Relaxed surfaces of LiNaNb2Te4 (P-3m1)

Miller indices refer to the conventional cell with roughly a = 3.8 Å, c = 15.4 Å. A slab's termination, or an adsorbate's site, needn't be the most stable one. Unless it was free, the lattice is the bulk crystal's, which may come from another functional.

A (0001) slab (LiNaNb2Te4), relaxed in r2SCAN+rVV10 with the first 3 atoms held:
8
Lattice="3.7872 0 0 -1.8936 3.2798 0 0 0 27.9033" pbc="T T F"
Nb 0 0 11.428
Te 1.894 1.093 13.198
Li 0 0 15.077
Na 0 0 7.384
Te 1.894 1.093 9.659
Te 0 2.187 16.919
Nb 0 0 18.692
Te 0 2.187 20.467
